Relaxed crystal structures

Ti4GeC3 (P63/mmc), relaxed in r2SCAN:
{"group": "P6_3/mmc", "cell": {"a": 3.088, "c": 22.748}, "sites": [["Ti", "4e", 0, 0, 0.1583], ["Ti", "4f", "1/3", "2/3", 0.0527], ["Ge", "2c", "1/3", "2/3", 0.25], ["C", "2a", 0, 0, 0], ["C", "4f", "1/3", "2/3", 0.6114]]}

Ti4NbC4 (I4/m), relaxed in r2SCAN:
{"group": "I4/m", "cell": {"a": 6.932, "c": 4.303}, "sites": [["Ti", "8h", 0.1848, 0.3889, 0], ["Nb", "2a", 0, 0, 0], ["C", "8h", 0.099, 0.7005, 0]]}

Ti4NbC4 (C2/m), relaxed in r2SCAN:
{"group": "C2/m", "cell": {"a": 10.245, "b": 3.102, "c": 7.548, "beta": 119.79}, "sites": [["Nb", "2c", 0, 0, 0.5], ["Ti", "4i", 0.2034, 0, 0.3104], ["Ti", "4i", 0.3899, 0, 0.1101], ["C", "4i", 0.2053, 0, 0.8073], ["C", "4i", 0.3981, 0, 0.6056]]}
